Relaxed point defects in Ag2AlBS4 (I-4)

Each is one defect in a periodic cell, named by the atoms that it adds and removes. Nearby atoms may have rearranged, and its site needn't be the most stable one. Unless it was free, the lattice is the bulk crystal's, which may come from another functional.

One interstitial Ni atom (Ag12Al6B6NiS24), loosely relaxed in r2SCAN:
49
Lattice="-8.3845 2.7948 -4.7732 -2.7948 8.3845 4.7732 2.7948 8.3845 -4.7732" pbc="T T T"
Ag -5.587 11.255 -9.448
Ag -5.58 13.931 -7.117
Ag -5.488 8.302 -7.014
S -7.131 6.616 -5.971
S -3.95 10.141 -6.024
S -7.142 12.207 -5.969
Al -5.527 5.569 -4.761
Al -5.541 11.149 -4.79
Ag -2.823 13.968 -4.766
Al 0.032 11.19 -4.731
Al -5.601 16.772 -4.749
Ag -2.79 8.304 -4.648
S -6.554 9.589 -3.497
S -4.591 12.717 -3.485
S -6.664 15.183 -3.538
S -6.561 4.041 -3.426
S -4.58 7.125 -3.39
S -0.955 9.622 -3.442
S 1.174 7.148 -3.288
Ag -2.761 5.522 -2.567
Ag -8.601 10.799 -2.643
B -5.892 13.745 -2.577
B -5.542 2.788 -2.361
Ag -2.803 11.107 -2.352
B -0.022 13.952 -2.363
B -5.595 8.398 -2.321
B 0.051 8.392 -2.324
S -7.129 12.717 -1.523
S -1.198 1.803 -1.257
S -4.308 3.818 -1.26
S -6.856 7.382 -1.273
S -1.254 7.375 -1.303
S -1.295 12.952 -1.329
S -10.036 9.377 -1.185
S -4.389 9.435 -1.212
S -4.035 15.214 -1.182
Ni -5.719 14.059 -0.645
Ag -0.098 11.218 -0.052
Ag -0.043 5.638 0.041
Al -2.792 8.395 0.01
Ag -5.57 11.384 0.047
Al -2.649 14.085 0.099
S -1.752 4.35 1.347
S -3.793 6.806 1.265
S -1.75 9.922 1.329
S -7.344 9.96 1.27
S -3.684 12.437 1.304
Ag -5.448 8.535 2.25
B -2.734 11.182 2.447

One interstitial Ni atom (Ag12Al6B6NiS24, charge -2), loosely relaxed in r2SCAN:
49
Lattice="-8.3845 2.7948 -4.7732 -2.7948 8.3845 4.7732 2.7948 8.3845 -4.7732" pbc="T T T"
Ag -5.581 11.171 -9.272
B -2.783 11.163 -7.091
Ag -5.564 8.256 -7.035
S -7.162 12.233 -6.065
S -4.016 10.107 -6.046
S -6.894 6.497 -5.771
Ag -2.842 8.185 -4.767
Al -5.589 11.175 -4.845
Al 0.041 11.171 -4.687
Al -5.65 16.792 -4.711
Al -5.045 5.516 -4.531
S -6.733 15.155 -3.661
S -4.577 12.747 -3.648
S -1.024 9.594 -3.476
S -6.591 9.659 -3.511
S -6.491 4.06 -3.403
S 1.011 7.082 -3.329
S -4.536 7.304 -3.168
Ag -2.916 5.128 -2.936
B -5.906 13.726 -2.719
Ag -8.607 10.734 -2.623
Ag -8.293 5.614 -2.388
Ag -2.787 11.178 -2.359
B -0.014 8.368 -2.335
B -5.608 8.559 -2.281
B -0.1 13.99 -2.325
S -7.1 12.728 -1.738
S -4.04 15.297 -1.464
S -1.287 7.365 -1.291
S -1.406 13.049 -1.282
S -4.322 3.779 -1.196
S -6.873 7.508 -1.247
S -10.079 9.397 -1.154
S -1.065 1.812 -1.084
S -4.389 9.578 -1.137
Ni -5.553 13.928 -0.755
Ag -0.242 11.205 -0.167
Ag -5.567 5.692 -0.055
Ag -0.014 5.532 -0.037
Al -2.776 8.439 0.012
Ag -5.654 11.379 0.069
Al -3.051 14.086 0.11
S -3.811 6.88 1.284
S -7.381 9.952 1.317
S -1.811 4.383 1.389
S -1.66 9.851 1.408
S -3.516 12.297 1.489
Ag -5.338 8.754 2.303
B -2.504 11.138 2.609

One interstitial Ni atom (Ag12Al6B6NiS24, charge -4), loosely relaxed in r2SCAN:
49
Lattice="-8.3845 2.7948 -4.7732 -2.7948 8.3845 4.7732 2.7948 8.3845 -4.7732" pbc="T T T"
Ag -5.325 10.892 -9.227
Ag -5.714 8.264 -7.247
S -4.022 10.054 -6.171
S -7.166 12.08 -6.152
S -6.743 6.387 -5.804
Ag -2.535 8.277 -5.015
Ag -8.288 8.239 -4.892
Al -5.622 11.009 -4.895
Al -4.921 5.528 -4.651
Al 0.076 11.11 -4.672
Al -5.374 16.496 -4.267
S -4.702 12.724 -3.861
S -7.005 14.975 -3.85
S 0.901 7.022 -3.58
S -6.379 4.125 -3.381
S -4.65 7.437 -3.374
S -6.709 9.649 -3.441
S -1.063 9.599 -3.436
Ag -2.561 6.161 -3.12
B -6.059 13.676 -2.893
S -0.787 4.062 -2.662
B -0.016 8.302 -2.474
Ag -8.699 10.872 -2.521
Ag -8.315 5.521 -2.399
B -5.492 2.799 -2.323
B 0.112 13.948 -2.298
S -4.387 15.528 -2.297
B -5.714 8.468 -2.228
S -6.993 12.619 -1.718
Ag -3.866 11.787 -1.553
S -1.385 13.096 -1.474
S -1.262 7.357 -1.291
S -6.868 7.33 -1.207
S -4.286 3.756 -1.141
S -9.795 9.212 -1.093
S -4.531 9.455 -1.035
Ni -5.355 13.992 -0.987
S -0.924 1.658 -0.86
Ag -0.499 11.087 -0.442
Al -2.803 8.433 -0.017
Ag -5.394 5.682 0.05
Al -3.217 13.661 0.113
Ag -5.625 11.947 0.664
S -7.239 10.112 1.247
S -1.692 4.324 1.335
S -3.616 6.877 1.349
S -1.75 9.904 1.364
Ag -5.294 8.671 2.702
B -2.53 11.055 2.751

One interstitial Ni atom (Ag12Al6B6NiS24, charge -3, atomic moments summing to 0.6 μB), loosely relaxed in r2SCAN:
49
Lattice="-8.3845 2.7948 -4.7732 -2.7948 8.3845 4.7732 2.7948 8.3845 -4.7732" pbc="T T T"
B -2.779 11.111 -7.158
S -4.073 10.072 -6.209
S -7.084 12.245 -6.115
S -7.209 6.572 -5.717
Ag -2.674 8.429 -4.877
Al -5.471 11.216 -4.864
Al -5.504 5.508 -4.781
Al -0.068 11.267 -4.698
Ag -8.394 19.319 -4.663
S -6.546 9.628 -3.666
S -4.541 7.162 -3.606
S -6.462 15.164 -3.555
S -6.533 3.952 -3.521
S -4.426 12.74 -3.512
S 0.959 7.05 -3.413
S -1.064 9.722 -3.432
Ag -8.865 15.643 -3.178
S -1.243 4.218 -2.859
Ag -8.453 5.57 -2.549
B -5.641 8.326 -2.538
B 0.001 8.419 -2.468
Ag -7.972 11.176 -2.351
B -5.429 14.004 -2.398
Ag -3.091 5.886 -2.014
Ag -3.078 11.427 -1.77
S -1.047 13.258 -1.656
S -6.91 7.314 -1.477
S -4.529 9.337 -1.404
S -9.722 9.523 -1.391
S -1.286 7.621 -1.302
S -6.647 12.985 -1.252
S -4.448 3.802 -1.228
S -4.21 14.927 -1.234
S -1.326 1.694 -1.01
Ag -0.475 10.991 -0.547
Ag 0.002 5.872 -0.217
Al -2.643 9.014 -0.056
Ag -5.493 5.844 0.035
Al -8.313 8.397 -0.039
Al -2.655 13.611 0.055
Ag -5.325 11.207 0.196
Ni -2.622 11.316 0.786
S -3.588 7.096 1.031
S -1.672 4.515 1.093
S -7.254 9.899 1.315
S -1.738 9.685 1.969
B -2.611 5.847 2.141
Ag -5.44 8.25 2.384
B -2.92 11.194 2.782

One interstitial Ni atom (Ag12Al6B6NiS24, charge -1, atomic moments summing to 0.6 μB), loosely relaxed in r2SCAN:
49
Lattice="-8.3845 2.7948 -4.7732 -2.7948 8.3845 4.7732 2.7948 8.3845 -4.7732" pbc="T T T"
Ag -5.565 11.283 -9.392
B -2.767 11.16 -7.098
Ag -5.504 8.237 -6.97
S -3.98 10.111 -6.023
S -7.145 12.221 -6.006
S -7.017 6.527 -5.86
Al -5.561 11.155 -4.81
Ag -2.826 8.241 -4.654
Al 0.055 11.183 -4.718
Al -5.643 16.788 -4.717
Al -5.255 5.55 -4.64
S -4.578 12.727 -3.567
S -6.704 15.16 -3.593
S -0.959 9.607 -3.464
S -6.606 9.659 -3.481
S -6.513 4.055 -3.401
S 1.187 7.136 -3.28
S -4.607 7.261 -3.252
Ag -2.96 5.284 -2.819
B -5.932 13.69 -2.672
Ag -8.659 10.782 -2.648
Ag -8.331 5.571 -2.361
Ag -2.816 11.101 -2.384
B -0.032 13.968 -2.366
B 0.043 8.379 -2.332
B -5.642 8.515 -2.273
S -7.121 12.672 -1.658
S -1.328 12.975 -1.36
S -1.273 7.365 -1.342
S -1.158 1.807 -1.237
S -4.332 3.79 -1.197
S -6.887 7.46 -1.244
S -10.07 9.389 -1.161
S -4.025 15.217 -1.196
S -4.412 9.521 -1.145
Ni -5.707 13.99 -0.724
Ag -0.149 11.22 -0.124
Ag -0.01 5.614 -0.028
Ag -5.607 5.658 -0.016
Al -2.778 8.413 -0.015
Ag -5.578 11.424 0.105
Al -2.677 14.089 0.116
S -1.748 4.368 1.346
S -3.785 6.837 1.261
S -1.711 9.908 1.332
S -7.366 9.959 1.298
S -3.586 12.428 1.391
Ag -5.442 8.568 2.276
B -2.627 11.171 2.502

One interstitial Ni atom (Ag12Al6B6NiS24, charge +1, atomic moments summing to 0.9 μB), loosely relaxed in r2SCAN:
49
Lattice="-8.3845 2.7948 -4.7732 -2.7948 8.3845 4.7732 2.7948 8.3845 -4.7732" pbc="T T T"
Ag -5.225 8.77 -7.496
Ag -5.57 13.968 -7.141
S -7.16 12.23 -6.068
S -7.287 6.442 -5.957
S -3.948 10.252 -5.987
Al -5.548 5.597 -4.751
Ag -2.766 8.395 -4.755
Al -5.605 11.215 -4.779
Ag -2.805 13.959 -4.787
S -6.573 4.048 -3.461
S -4.562 7.181 -3.506
S 0.933 7.208 -3.536
S -6.593 9.636 -3.502
S -1.045 9.682 -3.475
S -4.587 12.76 -3.491
S -6.6 15.205 -3.512
Ni 0.669 5.311 -2.548
B -5.531 2.83 -2.375
Ag -2.789 5.631 -2.404
B -5.587 8.4 -2.398
B -0.047 8.477 -2.381
Ag -8.371 11.113 -2.358
Ag -2.873 11.179 -2.412
B -5.608 13.969 -2.394
Ag -2.883 16.645 -2.427
S -1.216 12.88 -1.364
S -1.327 1.602 -1.305
S -4.281 3.851 -1.315
S -6.808 7.368 -1.319
S -1.268 7.417 -1.317
S -9.95 9.353 -1.285
S -4.367 9.421 -1.275
S -6.858 12.959 -1.32
S -4.385 14.949 -1.253
Al -2.772 13.88 -0.127
Al -2.771 2.788 -0.016
Ag -0.031 5.694 0.034
Al -8.347 8.377 -0.02
Al -2.835 8.364 0.003
Ag -11.075 11.16 0.029
Ag -5.637 11.208 -0.035
Ag -0.046 11.17 0.069
S -1.725 4.329 1.269
S -3.811 6.777 1.273
S -7.354 9.94 1.299
S -1.776 9.85 1.326
S -3.771 12.352 1.353
B -2.781 5.543 2.341
B -2.848 10.965 2.439

One interstitial O atom (Ag12Al6B6OS24, charge -2), loosely relaxed in r2SCAN:
49
Lattice="-8.3845 2.7948 -4.7732 -2.7948 8.3845 4.7732 2.7948 8.3845 -4.7732" pbc="T T T"
Ag -5.653 11.032 -9.423
Ag -5.346 8.394 -6.907
S -4.002 10.3 -6.065
S -7.184 12.262 -6.073
S -6.988 6.816 -6.024
Al -5.56 5.751 -4.822
Ag -2.833 8.413 -4.827
Al -5.633 11.235 -4.804
Al -0.039 11.182 -4.742
Ag -8.379 14.021 -4.67
S -6.553 4.074 -3.569
S -6.614 9.583 -3.644
S -1.085 9.649 -3.454
S -4.573 12.785 -3.537
S -6.519 15.274 -3.532
S -4.45 7.093 -3.409
S 0.915 7.113 -3.349
B -5.521 8.429 -2.528
B -5.557 2.884 -2.434
Ag -8.285 5.598 -2.428
Ag -8.264 11.068 -2.353
Ag -2.749 11.355 -2.404
B -5.563 14.019 -2.428
B -0.001 13.956 -2.358
Ag -2.586 5.578 -2.262
B -0.101 8.4 -2.321
Ag -2.828 16.866 -1.958
S -4.316 9.496 -1.57
S -6.852 13.054 -1.385
S -4.321 3.877 -1.294
S -6.778 7.451 -1.347
S -9.925 9.41 -1.254
S -4.326 14.995 -1.278
S -1.364 7.51 -1.171
S -1.222 12.979 -1.187
S -1.099 1.883 -0.998
Ag -5.768 11.144 -0.301
Ag -0.205 5.542 -0.135
Ag -5.561 5.689 -0.01
Al -8.301 8.455 -0.013
Al -2.844 13.936 0.086
Al -3.041 8.609 0.193
O -4.227 9.591 1.17
S -3.945 12.356 1.184
S -7.332 9.985 1.335
S -1.792 4.303 1.384
S -3.815 6.768 1.376
S -1.636 9.929 1.415
B -3.443 10.486 1.862

One interstitial O atom (Ag12Al6B6OS24), loosely relaxed in r2SCAN:
49
Lattice="-8.3845 2.7948 -4.7732 -2.7948 8.3845 4.7732 2.7948 8.3845 -4.7732" pbc="T T T"
Ag -5.59 8.328 -7.153
B -2.805 11.137 -7.131
S -7.118 6.502 -6.03
S -4.068 10.151 -6.047
S -7.14 12.226 -6.046
Ag -8.266 8.39 -4.861
Al -5.589 11.2 -4.752
Al -5.607 16.726 -4.793
Al -5.535 5.557 -4.741
Ag -2.808 8.396 -4.742
Al 0.032 11.13 -4.746
Ag -8.23 19.361 -4.674
S -4.542 7.135 -3.457
S 1.035 7.125 -3.459
S -6.592 9.621 -3.478
S -1.015 9.608 -3.463
S -4.543 12.75 -3.474
S -6.652 15.16 -3.524
S -6.576 4.015 -3.447
Ag -8.351 5.591 -2.367
B -5.562 8.39 -2.395
B 0.037 8.4 -2.397
Ag -2.737 11.233 -2.384
B -5.56 14.003 -2.412
Ag -8.253 11.284 -2.338
Ag -2.813 5.637 -2.23
S -9.823 9.415 -1.408
S -1.119 13.056 -1.446
S -4.342 15.139 -1.408
S -4.334 3.736 -1.262
S -6.789 7.373 -1.282
S -1.184 7.383 -1.297
S -4.302 9.428 -1.331
S -6.692 12.975 -1.197
S -1.19 1.597 -1.119
Al -2.683 14.179 -0.259
Ag -5.562 5.568 -0.025
Al -2.742 8.421 -0.041
Ag -5.674 10.967 0.047
Ag -0.111 11.221 -0.046
O -3.155 12.664 0.409
S -1.673 4.345 1.194
S -3.734 6.822 1.17
S -7.429 9.858 1.34
S -1.757 9.905 1.338
S -4.035 12.093 1.608
B -2.677 5.607 2.253
Ag -5.457 8.41 2.286
B -2.814 10.995 2.536

One interstitial O atom (Ag12Al6B6OS24, charge +2), loosely relaxed in r2SCAN:
49
Lattice="-8.3845 2.7948 -4.7732 -2.7948 8.3845 4.7732 2.7948 8.3845 -4.7732" pbc="T T T"
Ag -5.535 11.139 -9.484
Ag -5.659 8.465 -7.241
B -2.852 11.218 -7.129
S -7.131 6.556 -6.204
S -4.071 10.159 -6.088
S -7.146 12.205 -6.15
Ag -8.243 14.041 -4.915
Al -5.592 5.579 -4.832
Ag -2.837 8.369 -4.819
Al -5.627 11.19 -4.792
Al -0.324 11.275 -4.538
S 0.955 7.231 -3.555
S -6.645 9.574 -3.568
S -6.653 4.06 -3.482
S -4.586 7.117 -3.512
S -4.602 12.769 -3.508
S -6.645 15.258 -3.483
S -1.22 9.614 -3.347
Ag -8.466 5.664 -2.516
B -5.628 8.357 -2.456
Ag -8.342 11.168 -2.471
Ag -2.81 5.556 -2.415
B -0.065 8.38 -2.382
B -5.624 14 -2.415
Ag -2.929 11.265 -2.278
B -0.027 14.044 -2.297
S -6.886 7.352 -1.358
S -4.372 15.048 -1.357
S -4.463 3.889 -1.271
S -1.2 7.26 -1.301
S -4.42 9.355 -1.316
S -9.922 9.464 -1.28
S -6.831 12.955 -1.338
S -1.268 13.014 -1.252
O -1.724 2.438 -0.686
Al -2.78 8.337 -0.115
Ag -5.606 11.189 -0.068
Ag -0.022 5.383 -0.017
Ag -5.638 5.701 0.027
Al -8.383 8.417 -0.001
Al -2.864 14.011 -0.018
S -1.645 9.908 1.051
S -3.814 12.372 1.223
S -3.82 6.851 1.292
S -7.363 10.001 1.308
S -1.906 4.439 1.357
Ag -5.606 8.377 2.118
B -2.646 11.119 2.125
S -3.733 9.899 3.125

One interstitial O atom (Ag12Al6B6OS24, charge -1, atomic moments summing to 0.7 μB), loosely relaxed in r2SCAN:
49
Lattice="-8.3845 2.7948 -4.7732 -2.7948 8.3845 4.7732 2.7948 8.3845 -4.7732" pbc="T T T"
B -2.829 11.109 -7.215
Ag -5.718 13.898 -7.119
Ag -5.727 8.384 -7.048
S -4.079 10.121 -6.168
S -7.264 6.653 -5.952
S -7.085 12.098 -5.981
Ag -2.675 8.366 -4.961
Al -0.032 11.177 -4.77
Al -5.647 16.771 -4.793
Al -5.685 5.657 -4.691
Ag -8.307 8.576 -4.603
Al -5.228 11.466 -4.542
S -3.137 12.09 -3.861
O -5.671 12.871 -3.565
S -6.65 4.038 -3.461
S 1.062 7.113 -3.489
S -4.535 7.188 -3.469
S -0.94 9.536 -3.479
S -6.399 9.747 -3.461
S -6.831 15.344 -3.508
B -6.057 13.795 -2.697
Ag -2.774 5.604 -2.442
B 0.107 8.346 -2.388
B -5.543 8.43 -2.38
Ag -8.32 11.085 -2.363
Ag -2.89 16.71 -2.318
Ag -2.488 10.828 -1.826
S -4.304 3.768 -1.414
S -6.923 7.414 -1.403
S -4.373 14.848 -1.434
S -1.292 1.781 -1.339
S -1.209 7.361 -1.297
S -9.936 9.452 -1.319
S -7.025 12.987 -1.237
S -1.188 13.044 -1.23
S -4.388 9.358 -1.105
Ag -0.047 11.11 -0.166
Al -2.831 14.045 -0.067
Ag -0.029 0.056 -0.028
Ag -5.62 11.319 -0.016
Ag -5.721 5.941 0.053
Al -2.71 8.39 0.059
S -7.367 9.93 1.214
S -1.787 4.366 1.275
S -3.771 6.861 1.306
S -3.785 12.447 1.263
S -1.732 9.972 1.361
B -2.787 5.607 2.381
B -2.818 11.206 2.403

One interstitial O atom (Ag12Al6B6OS24, charge +1, atomic moments summing to 0.8 μB), loosely relaxed in r2SCAN:
49
Lattice="-8.3845 2.7948 -4.7732 -2.7948 8.3845 4.7732 2.7948 8.3845 -4.7732" pbc="T T T"
Ag -5.526 11.115 -9.468
Ag -5.678 8.474 -7.236
B -2.856 11.216 -7.139
S -7.132 6.557 -6.187
S -4.07 10.157 -6.087
S -7.155 12.186 -6.135
Ag -8.24 14.061 -4.923
Al -5.599 5.584 -4.83
Ag -2.841 8.366 -4.81
Al -5.626 11.177 -4.801
Al -0.307 11.27 -4.546
S 0.934 7.23 -3.572
S -6.637 9.573 -3.565
S -6.646 4.07 -3.488
S -4.595 7.113 -3.508
S -4.623 12.762 -3.524
S -6.639 15.271 -3.481
S -1.215 9.62 -3.36
Ag -8.465 5.658 -2.462
Ag -8.337 11.174 -2.476
Ag -2.809 5.542 -2.414
B -5.623 8.358 -2.443
B -0.072 8.383 -2.391
B -5.629 13.999 -2.425
Ag -2.925 11.292 -2.29
B -0.025 14.045 -2.329
S -4.455 3.875 -1.276
S -1.217 7.265 -1.31
S -6.886 7.365 -1.344
S -4.405 9.355 -1.315
S -9.913 9.46 -1.307
S -6.843 12.958 -1.34
S -1.263 13.033 -1.257
S -4.381 15.03 -1.346
O -1.687 2.436 -0.658
Al -2.783 8.345 -0.111
Ag -5.603 11.193 -0.07
Ag -0.023 5.415 -0.009
Ag -5.637 5.689 0.032
Al -8.387 8.417 -0.004
Al -2.864 14.004 -0.021
S -1.637 9.914 1.051
S -3.801 12.365 1.219
S -3.816 6.865 1.282
S -7.375 10.002 1.296
S -1.895 4.425 1.351
Ag -5.643 8.362 2.142
B -2.639 11.113 2.137
S -3.727 9.892 3.122
